Relaxed surfaces of YNaS4Cd2 (P-3m1)

Miller indices refer to the conventional cell with roughly a = 4.0 Å, c = 13.5 Å. A slab's termination, or an adsorbate's site, needn't be the most stable one. Unless it was free, the lattice is the bulk crystal's, which may come from another functional.

A (0001) slab (4 Cd, 2 Na, 8 S and 2 Y atoms), relaxed in r2SCAN:
16
Lattice="4.0478 0 0 0 7.0109 0 0 0 28.8901" pbc="T T F"
Na 0 7.006 8.124
S 0 2.31 9.437
S 2.024 5.866 9.454
Cd 0 4.606 10.443
Cd 2.024 1.234 10.524
S 2.024 1.16 13.036
S 0 4.682 12.983
Y 2.024 3.511 14.433
Y 0 7.005 14.457
S 0 2.345 15.854
S 2.024 5.835 15.907
Cd 0 2.271 18.366
Cd 2.024 5.91 18.447
S 0 4.65 19.436
S 2.024 1.195 19.453
Na 2.024 3.511 20.766

A (0001) slab (2 Cd, 1 Na, 4 S and 1 Y atoms), relaxed in r2SCAN with the first 3 atoms held:
8
Lattice="4.0478 0 0 -2.0239 3.5055 0 0 0 27.0978" pbc="T T F"
S 2.024 1.168 13.01
Y 0 0 14.445
S 0 2.337 15.88
Na 0 0 7.895
S 0 2.337 9.352
Cd 2.024 1.168 10.582
Cd 0 2.337 18.594
S 2.024 1.168 19.387

A (01-12) slab (8 Cd, 4 Na, 16 S and 4 Y atoms), relaxed in r2SCAN:
32
Lattice="4.0478 0 0 0 15.2919 0 0 0 26.2015" pbc="T T F"
S 2.024 13.436 8.006
S 0 5.425 8.222
Cd 2.024 4.006 8.359
Na 2.024 7.827 8.444
S 0 9.68 8.682
Y 0 14.941 8.681
S 2.024 1.597 8.784
Cd 2.024 11.121 9.07
Cd 0 5.712 10.82
S 2.024 7.107 11.302
S 0 15.03 11.328
Na 0 9.298 11.461
Y 2.024 1.548 11.584
S 2.024 11.342 11.747
S 0 3.375 11.866
Cd 0 12.678 12.361
Cd 2.024 7.436 13.841
S 2.024 1.447 14.336
S 0 8.771 14.455
Y 0 3.274 14.618
Na 2.024 10.815 14.74
S 2.024 5.084 14.873
S 0 13.006 14.9
Cd 2.024 14.401 15.382
Cd 0 8.992 17.132
S 0 3.225 17.417
Y 2.024 5.172 17.521
S 2.024 10.433 17.519
Cd 0 0.816 17.842
Na 0 12.286 17.758
S 2.024 14.688 17.979
S 0 6.677 18.196

A (01-14) slab (10 Cd, 5 Na, 20 S and 5 Y atoms), relaxed in r2SCAN:
40
Lattice="4.0478 0 0 0 19.527 0 0 0 26.0063" pbc="T T F"
S 2.024 6.829 7.541
Na 0 4.867 8.05
Cd 0 8.13 8.046
S 2.024 16.195 7.966
S 2.024 12.629 8.148
Y 0 14.411 8.339
S 2.024 2.707 8.583
Cd 0 1.355 9.059
Cd 2.024 11.06 10.034
S 0 9.446 10.142
S 0 18.824 10.348
Y 2.024 16.948 10.469
Na 2.024 7.355 10.596
S 0 15.172 10.912
Cd 2.024 3.682 11.042
S 0 5.216 10.972
S 2.024 11.827 12.52
Cd 0 13.351 12.647
S 2.024 1.841 12.767
Y 0 0 13.003
Na 0 9.763 13.003
S 2.024 17.686 13.239
Cd 0 6.176 13.359
S 2.024 7.7 13.486
S 0 14.311 15.034
Cd 2.024 15.844 14.964
S 0 4.355 15.095
Na 2.024 12.172 15.41
Y 2.024 2.579 15.537
S 0 0.703 15.658
S 0 10.081 15.865
Cd 2.024 8.467 15.972
Cd 0 18.172 16.947
S 2.024 16.82 17.423
Y 0 5.116 17.667
S 2.024 6.898 17.858
S 2.024 3.332 18.04
Cd 0 11.397 17.96
Na 0 14.66 17.957
S 2.024 12.698 18.466

A (01-13) slab (16 Cd, 8 Na, 32 S and 8 Y atoms), relaxed in r2SCAN:
64
Lattice="4.0478 0 0 0 34.3677 0 0 0 26.481" pbc="T T F"
S 0 11.121 7.708
S 0 14.69 7.859
Y 2.024 12.803 8.017
S 0 24.742 8.776
Na 2.024 22.701 8.936
S 2.024 7.493 9.005
Na 0 5.68 9.085
Cd 0 9.014 9.056
S 0 20.533 9.136
S 2.024 3.111 9.249
Cd 2.024 19.092 9.455
Cd 2.024 25.937 9.479
Cd 0 1.785 9.636
S 0 30.27 10.225
Y 0 15.028 10.407
S 0 33.795 10.434
S 2.024 16.97 10.582
S 2.024 13.287 10.684
Y 2.024 31.939 10.694
S 0 9.669 11.71
Cd 0 21.177 11.651
Cd 2.024 3.901 11.774
Na 2.024 7.605 11.791
S 2.024 26.92 11.756
Na 0 24.768 11.867
S 0 5.328 11.984
Cd 2.024 11.1 12.014
S 2.024 22.677 11.966
Cd 0 28.497 11.953
S 2.024 1.711 13.151
S 0 19.176 13.196
Y 0 34.336 13.211
S 0 15.473 13.33
Y 2.024 17.216 13.27
S 2.024 32.375 13.286
Cd 0 6.084 14.467
S 2.024 11.855 14.497
Cd 2.024 23.054 14.528
S 0 28.874 14.515
Na 2.024 26.784 14.614
Na 0 9.579 14.69
Cd 0 13.283 14.707
S 0 24.631 14.725
S 2.024 7.515 14.771
Cd 2.024 30.375 14.83
S 0 3.897 15.797
Y 0 19.612 15.787
S 0 0.214 15.899
S 2.024 17.757 16.047
Y 2.024 2.156 16.074
S 2.024 21.282 16.256
Cd 2.024 15.399 16.845
Cd 0 25.615 17.002
Cd 0 32.46 17.026
S 0 14.073 17.232
S 2.024 31.019 17.345
Cd 2.024 8.17 17.425
Na 2.024 11.504 17.396
S 0 9.691 17.476
Na 0 28.851 17.545
S 2.024 26.809 17.705
Y 0 4.381 18.464
S 2.024 2.494 18.622
S 2.024 6.063 18.773
